Relaxed structures: Cd(0001) on TaN(110) (rock salt structure)

The metal film is strained to fit the substrate, and the learned potential PET-MAD placed it. DFT then relaxed the substrate's upper half and the film's two nearest planes, with the rest of the film rigid.

The substrate's slab alone (36 N and 36 Ta atoms), relaxed in r2SCAN+rVV10:
72
Lattice="6.2042 4.387 0 -6.2042 8.7741 0 0 0 29.9089" pbc="T T F"
N 0 2.274 5.5
N 3.102 2.274 5.5
N -3.102 6.661 5.5
N 0 6.661 5.5
N 3.102 6.661 5.5
N 0 11.048 5.5
Ta 0 0.008 5.679
Ta -3.102 4.395 5.679
Ta 0 4.395 5.679
Ta 3.102 4.395 5.679
Ta -3.102 8.782 5.679
Ta 0 8.782 5.679
Ta -1.551 2.477 6.866
Ta 1.551 2.477 6.866
Ta -4.653 6.864 6.866
Ta -1.551 6.864 6.866
Ta 1.551 6.864 6.866
Ta -1.551 11.251 6.866
N -1.551 4.756 7.075
N 1.551 4.756 7.075
N 4.653 4.756 7.075
N -4.653 9.143 7.075
N -1.551 9.143 7.075
N 1.551 9.143 7.075
Ta 0 0 8.581
N 0 2.193 8.581
N 3.102 2.193 8.581
Ta -3.102 4.387 8.581
Ta 0 4.387 8.581
Ta 3.102 4.387 8.581
N -3.102 6.58 8.581
N 0 6.58 8.581
N 3.102 6.58 8.581
Ta -3.102 8.774 8.581
Ta 0 8.774 8.581
N 0 10.968 8.581
Ta -1.551 2.481 10.029
Ta 1.568 2.479 10.042
N -1.557 4.673 10.135
N 1.536 4.675 10.143
N 4.667 4.696 10.129
Ta -4.64 6.845 10.058
Ta -1.543 6.839 10.05
Ta 1.537 6.887 10.051
N -4.672 9.073 10.075
N -1.558 9.052 10.146
N 1.56 9.08 10.13
Ta -1.567 11.27 10.06
N 0.017 2.31 11.611
N 3.081 2.272 11.604
N -0.004 6.636 11.603
N 3.118 6.601 11.569
N -3.1 6.65 11.642
N 0 10.993 11.589
Ta 0.041 0.13 11.766
Ta -3.119 4.465 11.794
Ta 3.139 4.501 11.83
Ta -3.195 8.873 11.79
Ta 0.016 4.477 11.862
Ta -0.02 8.881 11.865
Ta -1.566 2.441 13.037
N 1.571 4.526 13.036
Ta -1.524 6.574 13.028
Ta 1.563 7.056 13.034
N -1.595 8.869 13.038
Ta -1.556 11.434 13.049
Ta 1.582 2.063 13.081
Ta -4.705 6.863 13.057
N -1.549 4.566 13.322
N 4.657 4.689 13.287
N 1.54 9.089 13.274
N -4.652 8.882 13.458

The strained film alone (44 Cd atoms), relaxed in r2SCAN+rVV10:
44
Lattice="6.2042 4.387 0 -6.2042 8.7741 0 0 0 29.9089" pbc="T T F"
Cd -0.757 1.303 15.51
Cd 3.755 3.264 15.499
Cd 2.618 6.058 15.516
Cd -0.197 6.475 15.53
Cd 1.498 8.87 15.466
Cd -1.324 9.277 15.505
Cd 0.378 11.666 15.549
Cd 0.939 3.684 15.57
Cd -1.886 4.069 15.553
Cd -3.005 6.868 15.557
Cd -4.147 9.661 15.551
Cd 2.236 2.648 18.343
Cd 3.923 5.037 18.321
Cd 2.79 7.827 18.329
Cd -0.027 8.231 18.32
Cd -2.845 8.63 18.341
Cd -5.667 9.033 18.338
Cd 1.667 10.616 18.348
Cd -1.151 11.022 18.338
Cd -0.59 3.043 18.356
Cd 1.102 5.441 18.352
Cd -1.718 5.834 18.356
Cd -0.775 1.287 21.056
Cd 3.737 3.281 21.056
Cd 0.917 3.68 21.056
Cd -1.903 4.079 21.056
Cd 2.609 6.073 21.056
Cd -0.211 6.472 21.056
Cd -3.031 6.871 21.056
Cd 1.481 8.865 21.056
Cd -1.339 9.263 21.056
Cd -4.159 9.662 21.056
Cd 0.353 11.656 21.056
Cd 2.233 2.616 23.842
Cd -0.587 3.015 23.842
Cd 3.925 5.009 23.842
Cd 1.105 5.408 23.842
Cd -1.715 5.807 23.842
Cd 2.797 7.801 23.842
Cd -0.023 8.2 23.842
Cd -2.843 8.599 23.842
Cd -5.663 8.998 23.842
Cd 1.669 10.593 23.842
Cd -1.151 10.992 23.842

The substrate's slab alone (36 N and 36 Ta atoms), relaxed in r2SCAN+rVV10:
72
Lattice="6.2042 4.387 0 -6.2042 8.7741 0 0 0 29.9089" pbc="T T F"
N 0 2.274 5.5
N 3.102 2.274 5.5
N -3.102 6.661 5.5
N 0 6.661 5.5
N 3.102 6.661 5.5
N 0 11.048 5.5
Ta 0 0.008 5.679
Ta -3.102 4.395 5.679
Ta 0 4.395 5.679
Ta 3.102 4.395 5.679
Ta -3.102 8.782 5.679
Ta 0 8.782 5.679
Ta -1.551 2.477 6.866
Ta 1.551 2.477 6.866
Ta -4.653 6.864 6.866
Ta -1.551 6.864 6.866
Ta 1.551 6.864 6.866
Ta -1.551 11.251 6.866
N -1.551 4.756 7.075
N 1.551 4.756 7.075
N 4.653 4.756 7.075
N -4.653 9.143 7.075
N -1.551 9.143 7.075
N 1.551 9.143 7.075
Ta 0 0 8.581
N 0 2.193 8.581
N 3.102 2.193 8.581
Ta -3.102 4.387 8.581
Ta 0 4.387 8.581
Ta 3.102 4.387 8.581
N -3.102 6.58 8.581
N 0 6.58 8.581
N 3.102 6.58 8.581
Ta -3.102 8.774 8.581
Ta 0 8.774 8.581
N 0 10.968 8.581
Ta -1.552 2.453 10.08
Ta 1.55 2.453 10.08
N -1.551 4.663 10.103
N 1.551 4.663 10.103
N 4.653 4.663 10.103
Ta -4.654 6.84 10.08
Ta -1.552 6.84 10.08
Ta 1.55 6.84 10.08
N -4.653 9.05 10.103
N -1.551 9.05 10.103
N 1.551 9.05 10.103
Ta -1.552 11.227 10.08
N 0.001 2.104 11.581
N -3.101 6.491 11.581
N 0.001 6.491 11.581
N 3.103 6.491 11.581
N -3.101 10.878 11.581
N 0.001 10.878 11.581
Ta -3.1 4.384 11.81
Ta 0.002 4.384 11.81
Ta 3.104 4.384 11.81
Ta -6.202 8.771 11.81
Ta -3.1 8.771 11.81
Ta 0.002 8.771 11.81
Ta -1.55 2.445 12.995
Ta 1.552 2.446 12.995
Ta -4.652 6.832 12.995
Ta -1.55 6.832 12.995
Ta 1.552 6.832 12.995
Ta -1.55 11.22 12.995
N -1.55 4.583 13.181
N 1.553 4.583 13.181
N 4.655 4.583 13.181
N -4.652 8.97 13.181
N -1.55 8.97 13.181
N 1.553 8.97 13.181

The strained film alone (44 Cd atoms), relaxed in r2SCAN+rVV10:
44
Lattice="6.2042 4.387 0 -6.2042 8.7741 0 0 0 29.9089" pbc="T T F"
Cd 3.369 3.556 15.506
Cd 0.549 3.955 15.506
Cd -2.271 4.353 15.506
Cd 5.061 5.949 15.506
Cd 2.241 6.347 15.506
Cd -0.579 6.746 15.506
Cd -3.399 7.145 15.506
Cd 1.113 9.139 15.506
Cd -1.707 9.538 15.506
Cd -4.527 9.937 15.506
Cd -0.015 11.931 15.506
Cd 0.181 0.533 18.307
Cd 1.873 2.926 18.307
Cd -0.947 3.324 18.307
Cd 3.565 5.319 18.307
Cd 0.745 5.717 18.307
Cd -2.075 6.116 18.307
Cd 2.437 8.11 18.307
Cd -0.383 8.509 18.307
Cd -3.203 8.908 18.307
Cd 1.309 10.902 18.307
Cd -1.511 11.301 18.307
Cd 3.373 3.561 20.997
Cd 0.553 3.96 20.997
Cd -2.267 4.359 20.997
Cd 5.065 5.954 20.997
Cd 2.245 6.353 20.997
Cd -0.575 6.752 20.997
Cd -3.395 7.151 20.997
Cd 1.117 9.145 20.997
Cd -1.703 9.543 20.997
Cd -4.523 9.942 20.997
Cd -0.011 11.936 20.997
Cd 0.177 0.503 23.783
Cd 1.869 2.896 23.783
Cd -0.951 3.295 23.783
Cd 3.561 5.289 23.783
Cd 0.741 5.688 23.783
Cd -2.079 6.087 23.783
Cd 2.433 8.081 23.783
Cd -0.387 8.48 23.783
Cd -3.207 8.879 23.783
Cd 1.305 10.873 23.783
Cd -1.515 11.272 23.783
